Relaxed crystal structures

Mn4SiB2 (Cmmm), relaxed in r2SCAN:
{"group": "Cmmm", "cell": {"a": 2.98, "b": 16.52, "c": 2.952}, "sites": [["Mn", "4j", 0, 0.4171, 0.5], ["Mn", "4i", 0, 0.18, 0], ["Si", "2a", 0, 0, 0], ["B", "4j", 0, 0.28, 0.5]]}

Mn4Si2B (I4/mmm), relaxed in r2SCAN:
{"group": "I4/mmm", "cell": {"a": 3.878, "c": 12.484}, "sites": [["Mn", "4c", 0, 0.5, 0], ["Mn", "4e", 0, 0, 0.1725], ["Si", "4e", 0, 0, 0.3675], ["B", "2a", 0, 0, 0]]}

Mn4SiB (P3m1), relaxed in r2SCAN:
{"group": "P3m1", "cell": {"a": 3.923, "c": 5.199}, "sites": [["Mn", "1a", 0, 0, 0], ["Mn", "1a", 0, 0, 0.4841], ["Mn", "1b", "1/3", "2/3", 0.2214], ["Mn", "1c", "2/3", "1/3", 0.8086], ["Si", "1b", "1/3", "2/3", 0.7324], ["B", "1c", "2/3", "1/3", 0.2042]]}

Mn3SiB (P-6m2), relaxed in r2SCAN:
{"group": "P-6m2", "cell": {"a": 3.617, "c": 5.147}, "sites": [["Mn", "2g", 0, 0, 0.2495], ["Mn", "1e", "2/3", "1/3", 0], ["Si", "1f", "2/3", "1/3", 0.5], ["B", "1c", "1/3", "2/3", 0]]}
